Relaxed structures from a DFT study of an ordered monolayer of the thiol C11H24S (R-SH → RS* + ½ H2, R = undecyl) on bare Co(0001)

They can include metastable forms, forms that only their symmetry keeps from distorting, and reference structures, such as a clean host or a free molecule. Many lattices were held, and may come from another functional. Learned potentials proposed many of the starting structures, and made any amorphous part.

A slab (22 C, 28 Co, 46 H and 2 S atoms, net moment 45 μB), relaxed in rev-vdW-DF2 with the first 14 atoms held:
98
Lattice="-8.6217 -2.1333 0 0 -4.2666 0 0 0 42" pbc="T T F"
Co -6.158 -4.978 1
Co -3.695 -4.978 1
Co -7.39 -2.844 1
Co -4.927 -2.844 1
Co -2.463 -2.844 1
Co 0 -2.844 1
Co -1.232 -0.711 1
Co -7.39 -5.689 3.001
Co -6.158 -3.556 3.001
Co -3.695 -3.555 3.001
Co -1.232 -3.555 3.001
Co -4.927 -1.422 3.001
Co -2.463 -1.422 3.001
Co 0 -1.422 3.001
Co -8.62 -4.988 5.014
Co -6.161 -4.969 5.044
Co -3.697 -4.988 5.022
Co -4.931 -2.843 5.036
Co -2.454 -2.84 5.04
Co -1.245 -0.71 5.016
Co -7.381 -2.837 5.051
Co -3.696 -3.588 6.945
Co -0.013 -1.413 6.921
Co -7.405 -5.638 7.005
Co -1.213 -3.574 6.981
Co -6.133 -3.544 7.025
Co -4.943 -1.425 6.975
Co -2.475 -1.431 7.002
S -2.151 -2.736 8.777
S -6.453 -2.21 8.815
H -4.642 -4.884 9.409
H -0.24 -1.408 9.53
C -0.902 -2.141 10.023
C -5.226 -1.373 9.965
H -0.298 -3.025 10.29
H -4.537 -2.178 10.27
H -6.563 -4.169 10.797
H -2.171 -0.64 10.899
C -5.953 -5.02 11.15
C -1.612 -1.539 11.222
H -6.657 -5.757 11.58
H -2.365 -2.256 11.603
H -4.244 -3.851 11.802
H -8.489 -2.622 11.956
C -4.976 -4.559 12.239
C -0.637 -1.184 12.344
H -4.384 -1.161 12.587
H -0.093 -2.094 12.661
H -6.214 -3.006 13.107
H -1.858 -3.903 13.234
C -5.666 -3.907 13.439
C -1.33 -0.556 13.551
H -6.436 -4.598 13.835
H -2.117 -1.244 13.918
H -3.923 -2.85 14.173
H -8.202 -5.948 14.324
C -4.703 -3.533 14.566
C -0.374 -0.228 14.693
H -4.165 -4.44 14.903
H -8.475 -3.284 15.014
H -5.912 -1.96 15.435
H -1.584 -2.932 15.573
C -5.39 -2.878 15.765
C -1.067 -3.857 15.895
H -6.183 -3.554 16.142
H -1.865 -4.535 16.257
H -3.646 -1.855 16.54
H -7.945 -4.985 16.688
C -4.437 -2.537 16.91
C -0.118 -3.536 17.047
H -3.912 -3.455 17.237
H -8.218 -2.328 17.36
H -5.657 -5.244 17.785
H -1.337 -1.987 17.94
C -5.136 -1.898 18.11
C -0.818 -2.914 18.253
H -5.932 -2.581 18.469
H -1.614 -3.599 18.604
H -3.41 -0.873 18.922
H -7.707 -4.037 19.065
C -4.199 -1.568 19.272
C -8.495 -4.735 19.412
H -3.67 -2.486 19.591
H -7.966 -5.659 19.712
H -5.452 -4.306 20.143
H -1.113 -1.083 20.32
C -4.922 -5.219 20.47
C -0.581 -2.002 20.627
H -5.709 -1.651 20.811
H -1.364 -2.704 20.97
H -3.214 -4.172 21.337
H -7.474 -3.108 21.478
C -3.999 -4.885 21.641
C -8.258 -3.821 21.787
H -3.495 -1.522 22.023
H -7.752 -4.732 22.146
H -4.557 -4.432 22.476
H -0.176 -1.244 22.638

A slab (22 C, 28 Co, 46 H and 2 S atoms, net moment 45.1 μB), relaxed in rev-vdW-DF2 with the first 14 atoms held:
98
Lattice="-8.6217 -2.1333 0 0 -4.2666 0 0 0 42" pbc="T T F"
Co -6.158 -4.978 1
Co -3.695 -4.978 1
Co -7.39 -2.844 1
Co -4.927 -2.844 1
Co -2.463 -2.844 1
Co 0 -2.844 1
Co -1.232 -0.711 1
Co -7.39 -5.689 3.001
Co -6.158 -3.556 3.001
Co -3.695 -3.555 3.001
Co -1.232 -3.555 3.001
Co -4.927 -1.422 3.001
Co -2.463 -1.422 3.001
Co 0 -1.422 3.001
Co -8.615 -4.974 5.022
Co -6.156 -4.977 5.03
Co -3.695 -4.97 5.03
Co -2.463 -2.852 5.02
Co -7.388 -2.845 5.044
Co -4.917 -2.842 5.046
Co -1.219 -0.712 5.023
Co -2.463 -1.441 6.933
Co -7.406 -5.651 6.98
Co -3.673 -3.572 7.016
Co -1.24 -3.561 6.957
Co -6.153 -3.533 6.984
Co -4.901 -1.437 6.982
Co -0.039 -1.421 6.999
S -4.943 -4.178 8.754
S -8.184 -2.375 8.803
H -1.523 -3.051 9.278
C -0.896 -3.752 9.864
H -4.04 -2.3 9.989
H -1.531 -4.598 10.179
C -4.375 -3.3 10.309
H -8.289 -4.318 10.676
H -3.506 -3.88 10.656
C -0.242 -3.053 11.046
H -6.281 -2.592 11.013
C -5.45 -3.214 11.387
H -8.129 -5.87 11.513
H -5.869 -4.218 11.588
H -2.012 -1.947 11.643
C -1.26 -2.619 12.099
H -1.822 -3.508 12.447
H -4.382 -1.652 12.446
C -4.87 -2.619 12.68
H -0.092 -1.018 12.969
H -4.062 -3.278 13.052
C -0.623 -1.929 13.302
H -6.69 -1.727 13.443
H -8.468 -4.724 13.732
C -5.888 -2.4 13.803
H -2.413 -0.91 13.965
H -6.381 -3.359 14.053
C -1.631 -1.57 14.389
H -2.159 -2.487 14.715
H -4.736 -5.128 14.8
C -5.256 -1.803 15.066
H -0.475 -4.239 15.278
H -4.466 -2.487 15.434
C -0.998 -0.893 15.601
H -7.042 -5.112 15.828
H -0.212 -1.554 16.018
C -6.247 -5.79 16.198
H -2.782 -4.148 16.291
H -6.759 -2.462 16.483
C -2.001 -0.552 16.7
H -2.529 -1.473 17.012
H -5.074 -4.237 17.151
C -5.599 -5.169 17.438
H -0.829 -3.242 17.605
H -4.814 -1.584 17.82
C -1.355 -4.164 17.918
H -7.375 -4.18 18.179
H -0.569 -0.571 18.315
C -6.591 -4.864 18.562
H -3.119 -3.145 18.65
H -7.118 -5.794 18.848
C -2.34 -3.833 19.036
H -2.877 -4.752 19.34
H -5.417 -3.316 19.525
C -5.95 -4.245 19.806
H -1.129 -2.294 19.939
H -5.174 -4.931 20.197
C -1.668 -3.205 20.256
H -7.723 -3.242 20.52
H -0.893 -3.898 20.633
C -6.957 -3.935 20.915
H -3.413 -2.16 21.044
H -7.497 -4.861 21.182
C -2.636 -2.864 21.386
H -3.15 -3.766 21.755
H -5.793 -2.397 21.941
C -6.323 -3.336 22.169
H -2.116 -2.4 22.239
H -5.59 -4.029 22.614
H -7.081 -3.116 22.937

A slab (22 C, 28 Co, 46 H and 2 S atoms, net moment 45 μB), relaxed in rev-vdW-DF2 with the first 14 atoms held:
98
Lattice="-8.6217 -2.1333 0 0 -4.2666 0 0 0 42" pbc="T T F"
Co -6.158 -4.978 1
Co -3.695 -4.978 1
Co -7.39 -2.844 1
Co -4.927 -2.844 1
Co -2.463 -2.844 1
Co 0 -2.844 1
Co -1.232 -0.711 1
Co -7.39 -5.689 3.001
Co -6.158 -3.556 3.001
Co -3.695 -3.555 3.001
Co -1.232 -3.555 3.001
Co -4.927 -1.422 3.001
Co -2.463 -1.422 3.001
Co 0 -1.422 3.001
Co -6.172 -4.974 5.018
Co -4.925 -2.853 5.016
Co -0.002 -2.853 5.023
Co -7.38 -2.838 5.042
Co -2.466 -2.835 5.048
Co -1.236 -0.707 5.038
Co -3.687 -4.969 5.053
Co -8.619 -3.585 6.943
Co -4.939 -1.408 6.924
Co -7.402 -5.694 7
Co -6.137 -3.568 6.985
Co -1.249 -3.558 6.981
Co -3.709 -3.5 7.006
Co -2.437 -1.409 7.024
S -2.706 -4.301 8.808
S -7.055 -2.711 8.788
H -0.927 -2.687 9.439
H -5.181 -1.319 9.526
C -1.5 -3.457 9.984
C -5.811 -2.077 10.024
H -0.802 -4.258 10.279
H -5.175 -2.942 10.278
H -2.856 -2.013 10.837
H -7.097 -4.875 10.932
C -6.523 -5.771 11.238
C -2.239 -2.864 11.178
H -2.935 -3.616 11.595
H -7.263 -2.238 11.613
H -0.552 -1.676 11.856
H -4.798 -4.697 11.987
C -1.268 -2.41 12.277
C -5.549 -5.418 12.363
H -0.658 -3.275 12.601
H -4.983 -2.058 12.655
H -2.538 -0.907 13.189
H -6.796 -3.919 13.303
C -1.964 -1.801 13.497
C -6.245 -4.835 13.592
H -7.014 -5.55 13.948
H -2.712 -2.521 13.885
H -0.244 -0.712 14.242
H -4.515 -3.806 14.382
C -1.001 -1.425 14.626
C -5.289 -4.515 14.739
H -0.435 -2.324 14.938
H -4.745 -5.433 15.032
H -2.25 -4.176 15.54
H -6.535 -3.008 15.665
C -1.696 -0.817 15.846
C -5.989 -3.925 15.961
H -2.462 -1.526 16.218
H -6.764 -4.635 16.315
H -8.603 -6.148 16.628
H -4.273 -2.882 16.766
C -0.743 -0.466 16.991
C -5.042 -3.6 17.115
H -0.184 -1.372 17.294
H -4.491 -4.514 17.408
H -2.021 -3.243 17.906
H -6.32 -2.118 18.039
C -1.454 -4.144 18.21
C -5.755 -3.022 18.337
H -2.212 -0.602 18.571
H -6.515 -3.749 18.689
H -8.396 -5.174 19.016
H -4.073 -1.931 19.149
C -0.518 -3.784 19.365
C -4.818 -2.676 19.493
H -8.557 -2.544 19.66
H -4.237 -3.574 19.777
H -1.852 -2.352 20.277
H -6.14 -5.513 20.425
C -1.254 -3.229 20.585
C -5.546 -2.131 20.721
H -1.984 -3.983 20.937
H -6.278 -2.884 21.068
H -8.228 -4.203 21.424
H -3.888 -0.988 21.564
C -0.331 -2.839 21.738
C -4.614 -1.759 21.874
H -8.378 -5.839 22.103
H -4.039 -2.633 22.221
H -0.901 -2.432 22.588
H -5.175 -1.362 22.735

A slab (11 C, 16 Co, 23 H and 1 S atoms, net moment 26 μB), relaxed in rev-vdW-DF2 with the first 8 atoms held:
51
Lattice="-4.9267 0 0 0 -4.2666 0 0 0 42" pbc="T T F"
Co -2.463 -2.844 1
Co 0 -2.844 1
Co -3.695 -0.711 1
Co -1.232 -0.711 1
Co -3.695 -3.555 3.001
Co -1.232 -3.555 3.001
Co -2.463 -1.422 3.001
Co 0 -1.422 3.001
Co -4.925 -2.848 5.045
Co -2.464 -2.848 5.021
Co -3.701 -0.709 5.024
Co -1.228 -0.709 5.023
Co -2.465 -1.411 6.934
Co -3.658 -3.569 6.993
Co -1.262 -3.568 6.996
Co -0.006 -1.424 6.981
S -4.898 -2.868 8.686
H -4.203 -0.937 9.974
H -1.759 -0.814 10.018
C -4.798 -1.829 10.229
H -1.863 -2.383 10.843
C -1.251 -1.467 10.754
H -4.239 -2.443 10.956
H -0.543 -4.117 12.01
H -3.06 -4.028 12.072
C -1.146 -0.772 12.115
C -2.49 -0.427 12.749
H -0.579 -1.422 12.811
H -3.097 -1.346 12.852
H -1.731 -3.111 14.016
C -2.339 -4.03 14.118
H -4.244 -3.002 14.147
C -3.663 -3.688 14.795
H -1.757 -0.435 14.78
H -4.277 -0.339 14.887
H -2.872 -2.14 16.084
C -3.487 -3.057 16.175
H -0.455 -2.017 16.229
H -2.904 -3.746 16.817
H -0.497 -3.632 16.943
C -4.804 -2.717 16.866
H -4.008 -1.195 18.187
C -4.631 -2.108 18.257
H -1.591 -1.059 18.288
H -4.064 -2.811 18.898
C -1.032 -1.766 18.931
H -1.653 -2.678 18.987
C -0.87 -1.17 20.329
H -0.254 -0.255 20.303
H -1.843 -0.907 20.772
H -0.375 -1.883 21.009

A slab (11 C, 16 Co, 23 H and 1 S atoms, net moment 26.2 μB), relaxed in rev-vdW-DF2 with the first 8 atoms held:
51
Lattice="2.4633 4.2666 0 -4.9267 0 0 0 0 42" pbc="T T F"
Co -2.463 1.422 1
Co 0 1.422 1
Co -1.232 3.555 1
Co 1.232 3.555 1
Co -3.695 0.711 3.001
Co -1.232 0.711 3.001
Co -2.463 2.844 3.001
Co 0 2.844 3.001
Co -2.46 1.432 5.03
Co -0.005 1.43 5.026
Co -1.232 3.55 5.042
Co 1.23 3.557 5.023
Co -3.694 0.711 6.934
Co -1.231 0.689 6.966
Co 0.017 2.842 7.003
Co -2.484 2.858 7.009
S -1.24 2.299 8.728
H -3.077 0.091 9.859
C -1.081 3.423 10.212
H 1.857 4.238 10.192
H -0.375 2.905 10.883
C -2.424 3.662 10.88
H -2.932 2.692 11.048
H -4.168 1.07 12.056
C -4.732 0.13 12.215
H -1.74 1.097 12.226
C -1.137 0.449 12.89
H -1.649 3.787 12.9
H 0.743 3.781 13.008
H -0.384 2.046 14.146
C -0.976 1.116 14.256
H -2.898 2.111 14.291
H -0.377 0.457 14.914
C -2.303 1.439 14.939
H -2.899 0.51 15.035
H -1.543 3.005 16.229
C -2.138 2.075 16.319
H 0.87 3.072 16.368
H -1.542 1.4 16.963
C -3.465 2.387 17.006
H -4.062 1.457 17.081
H 2.213 3.929 18.333
C 1.615 2.998 18.399
H -0.299 3.999 18.44
H -2.728 2.31 19.041
H -0.318 2.374 19.125
C 0.28 3.303 19.075
H -1.453 0.561 20.458
C 0.432 3.888 20.478
H -0.547 4.107 20.935
H 0.964 3.188 21.144

A slab (11 C, 16 Co, 23 H and 1 S atoms, net moment 26 μB), relaxed in rev-vdW-DF2 with the first 8 atoms held:
51
Lattice="-4.9267 0 0 0 -4.2666 0 0 0 42" pbc="T T F"
Co -2.463 -2.844 1
Co 0 -2.844 1
Co -3.695 -0.711 1
Co -1.232 -0.711 1
Co -3.695 -3.555 3.001
Co -1.232 -3.555 3.001
Co -2.463 -1.422 3.001
Co 0 -1.422 3.001
Co -2.465 -2.854 5.009
Co -3.699 -0.706 5.031
Co -1.229 -0.705 5.033
Co -0.001 -2.845 5.05
Co -2.464 -1.428 6.932
Co -3.67 -3.55 7.004
Co -1.261 -3.541 7.004
Co -4.925 -1.442 6.977
S -0.012 -4.122 8.706
H -4.28 -2.213 10.032
H -1.833 -2.115 10.086
C -4.866 -3.114 10.27
C -1.315 -2.77 10.813
H -1.922 -3.69 10.897
H -4.297 -3.739 10.979
H -0.591 -1.169 12.083
H -3.111 -1.062 12.128
C -1.205 -2.085 12.18
C -2.548 -1.727 12.811
H -0.648 -2.746 12.873
H -3.162 -2.641 12.915
H -1.787 -0.14 14.073
C -2.402 -1.055 14.176
H -4.301 -0.017 14.174
H -1.831 -1.724 14.85
C -3.732 -0.7 14.835
H -4.351 -1.612 14.928
H -2.954 -3.408 16.121
H -0.54 -3.281 16.231
C -3.572 -0.055 16.212
C -4.899 -3.975 16.882
H -3 -0.74 16.868
H -0.592 -0.623 16.957
H -4.129 -2.437 18.2
C -4.747 -3.354 18.27
H -1.71 -2.313 18.278
H -4.182 -4.049 18.922
C -1.155 -3.015 18.928
H -1.775 -3.929 18.981
C -1.006 -2.415 20.325
H -0.4 -1.494 20.299
H -1.985 -2.161 20.763
H -0.507 -3.122 21.008

A slab (11 C, 20 Co, 23 H and 1 S atoms, net moment 32.3 μB), relaxed in rev-vdW-DF2 with the first 10 atoms held:
55
Lattice="-6.1583 -2.1333 0 0 -4.2666 0 0 0 42" pbc="T T F"
Co -3.695 -4.978 1
Co -4.927 -2.844 1
Co -2.463 -2.844 1
Co 0 -2.844 1
Co -1.232 -0.711 1
Co -4.927 -5.689 3.001
Co -3.695 -3.555 3.001
Co -1.232 -3.555 3.001
Co -2.463 -1.422 3.001
Co 0 -1.422 3.001
Co -3.693 -4.978 5.033
Co -4.933 -2.847 5.029
Co -2.461 -2.839 5.027
Co -0.009 -2.84 5.027
Co -1.23 -0.709 5.057
Co -4.929 -5.684 6.947
Co -3.71 -3.552 6.949
Co -6.118 -3.571 7.012
Co -1.245 -3.545 6.992
Co -2.5 -1.438 6.998
S -1.074 -0.646 8.725
H -4.363 -1.844 9.497
H -0.417 -3.032 10.092
C -0.248 -4.116 10.198
H -4.793 -3.422 10.164
C -4.935 -2.334 10.313
H -0.817 -4.483 11.068
H -2.293 -1.844 11.093
H -2.817 -3.412 11.708
C -4.374 -1.918 11.674
H -4.478 -5.09 11.805
C -2.916 -2.322 11.873
H -4.987 -2.375 12.475
H -0.293 -1.883 12.792
H -0.847 -3.462 13.349
C -2.404 -1.964 13.268
H -2.513 -0.874 13.432
C -0.959 -2.375 13.528
H -3.057 -2.443 14.024
H -4.535 -4.051 14.479
C -0.483 -2.048 14.943
H -5.064 -5.658 14.976
H -0.607 -0.964 15.134
C -5.192 -4.581 15.197
H -1.137 -2.559 15.675
H -2.632 -4.142 16.078
C -4.712 -4.298 16.62
H -3.116 -1.483 16.608
C -3.246 -4.675 16.829
H -4.858 -3.225 16.854
H -5.346 -4.854 17.34
C -2.72 -4.369 18.23
H -1.662 -4.661 18.336
H -2.797 -3.293 18.458
H -3.296 -4.912 18.998

A slab (11 C, 20 Co, 23 H and 1 S atoms, net moment 32.3 μB), relaxed in rev-vdW-DF2 with the first 10 atoms held:
55
Lattice="-6.1583 -2.1333 0 0 -4.2666 0 0 0 42" pbc="T T F"
Co -3.695 -4.978 1
Co -4.927 -2.844 1
Co -2.463 -2.844 1
Co 0 -2.844 1
Co -1.232 -0.711 1
Co -4.927 -5.689 3.001
Co -3.695 -3.555 3.001
Co -1.232 -3.555 3.001
Co -2.463 -1.422 3.001
Co 0 -1.422 3.001
Co -3.703 -4.981 5.018
Co -4.933 -2.842 5.037
Co -2.458 -2.849 5.023
Co -0.006 -2.844 5.052
Co -1.231 -0.707 5.057
Co -3.685 -3.569 6.948
Co -2.491 -1.422 6.95
Co -4.909 -5.703 6.995
Co -6.131 -3.581 7.007
Co -1.276 -3.523 7.027
S -0.023 -4.224 8.706
H -3.323 -1.229 9.651
H -5.548 -4.589 10.212
H -3.778 -2.858 10.167
C -5.39 -5.68 10.252
C -3.924 -1.784 10.398
H -5.992 -6.098 11.076
H -1.326 -1.352 11.309
H -1.847 -2.961 11.818
C -3.426 -1.487 11.814
H -3.554 -4.676 12.036
C -1.969 -1.883 12.038
H -4.061 -2.022 12.548
H -5.546 -3.623 13.039
H -6.103 -5.22 13.544
C -1.507 -1.592 13.465
H -1.629 -4.778 13.677
C -0.066 -2.005 13.748
H -2.179 -2.11 14.178
H -3.669 -3.713 14.755
H -4.207 -5.324 15.236
C -5.783 -3.843 15.18
H -5.911 -2.763 15.39
C -4.338 -4.246 15.459
H -0.296 -2.234 15.888
H -1.793 -3.823 16.385
C -3.884 -3.969 16.892
H -2.292 -1.16 16.916
C -2.422 -4.349 17.128
H -4.03 -2.896 17.125
H -4.531 -4.524 17.601
C -1.923 -4.036 18.537
H -0.87 -4.333 18.669
H -1.997 -2.957 18.754
H -2.519 -4.567 19.297

A slab (11 C, 20 Co, 23 H and 1 S atoms, net moment 32.4 μB), relaxed in rev-vdW-DF2 with the first 10 atoms held:
55
Lattice="-6.1583 -2.1333 0 0 -4.2666 0 0 0 42" pbc="T T F"
Co -3.695 -4.978 1
Co -4.927 -2.844 1
Co -2.463 -2.844 1
Co 0 -2.844 1
Co -1.232 -0.711 1
Co -4.927 -5.689 3.001
Co -3.695 -3.555 3.001
Co -1.232 -3.555 3.001
Co -2.463 -1.422 3.001
Co 0 -1.422 3.001
Co -3.699 -4.98 5.031
Co -4.931 -2.845 5.036
Co -2.455 -2.848 5.026
Co -0.012 -2.837 5.041
Co -1.223 -0.702 5.063
Co -4.921 -5.683 6.958
Co -6.13 -3.551 7.021
Co -3.689 -3.561 6.953
Co -1.254 -3.547 7.036
Co -2.476 -1.44 6.954
S -0.555 -0.339 8.864
H -4.82 -5.17 9.1
C -5.367 -5.847 9.794
H -3.882 -3.14 9.755
H -5.91 -5.192 10.498
C -4.397 -2.505 10.505
H -2.794 -1.059 10.594
H -4.944 -3.187 11.183
C -3.357 -1.705 11.294
H -1.855 -3.257 11.368
H -3.875 -5.291 11.998
C -2.373 -2.577 12.071
H -0.791 -1.108 12.152
H -2.929 -3.231 12.771
C -1.348 -1.758 12.855
H -5.975 -5.417 12.98
H -1.88 -1.068 13.539
C -0.364 -2.604 13.662
H -4.977 -3.227 13.785
H -0.927 -3.264 14.349
H -3.948 -5.387 14.55
C -5.522 -3.908 14.467
H -6.074 -3.25 15.165
C -4.519 -4.751 15.253
H -3.008 -3.211 15.438
H -5.065 -5.45 15.913
C -3.544 -3.925 16.093
H -1.98 -1.142 16.13
H -4.115 -3.304 16.811
C -2.528 -4.777 16.853
H -0.967 -3.26 17.05
H -3.068 -1.212 17.514
C -1.531 -3.967 17.681
H -0.801 -0.357 18.183
H -2.042 -3.378 18.461
